Relaxed point defects in BeMoN2 (R3m)

Each is one defect in a periodic cell, named by the atoms that it adds and removes. Nearby atoms may have rearranged, and its site needn't be the most stable one. Unless it was free, the lattice is the bulk crystal's, which may come from another functional.

One interstitial H atom (Be13HMo13N26, net moment 1 μB), relaxed in r2SCAN with the lattice free:
53
Lattice="-4.2824 -4.1047 5.0673 -5.6758 1.635 -5.0442 1.4281 -5.7373 -5.0593" pbc="T T T"
Mo -5.647 -4.871 -7.974
Mo -2.83 -4.904 -7.929
Mo -4.255 -2.441 -7.913
N -4.255 -5.722 -6.687
N -5.665 -3.268 -6.687
N -2.826 -3.263 -6.686
H -6.036 -5.889 -6.246
Be -1.434 -5.735 -5.066
Be -5.685 -3.273 -5.051
Be -2.836 -3.269 -5.055
Be -4.26 -0.8 -5.057
Be -4.215 -5.72 -5.039
Be -7.218 -5.737 -4.938
N -7.119 -7.373 -4.252
N -4.273 -7.36 -4.283
N -5.689 -4.906 -4.257
N -2.844 -4.905 -4.292
N 0.013 -4.89 -4.297
N -7.104 -2.457 -4.277
N -4.263 -2.448 -4.275
N -1.421 -2.448 -4.278
N -5.672 0.017 -4.292
Mo -2.866 -6.56 -2.869
Mo -5.687 -6.549 -2.863
Mo -7.106 -4.085 -2.857
Mo -4.262 -4.086 -2.871
Mo -1.412 -4.096 -2.878
Mo -5.683 -1.626 -2.881
Mo -2.84 -1.625 -2.88
N -4.263 -7.367 -1.619
N -8.531 -4.905 -1.617
N -5.685 -4.905 -1.625
N -2.844 -4.911 -1.638
N -7.101 -2.449 -1.625
N -4.263 -2.443 -1.637
N -1.42 -2.45 -1.642
N -2.836 0.016 -1.638
N -1.35 -7.436 -1.524
Be -2.848 -9.825 -0.012
Be -4.299 -7.369 0.011
Be -5.692 -4.906 0.005
Be -2.863 -4.902 -0.006
Be -7.105 -2.457 0.012
Be -4.26 -2.442 -0.002
Be -1.441 -2.441 -0.01
N -2.87 -6.539 0.794
N -7.121 -4.085 0.79
N -4.287 -4.095 0.767
N -2.856 -1.637 0.763
Mo -4.285 -5.726 2.186
Mo -5.695 -3.262 2.185
Mo -2.852 -3.295 2.175
N -4.276 -4.09 3.419
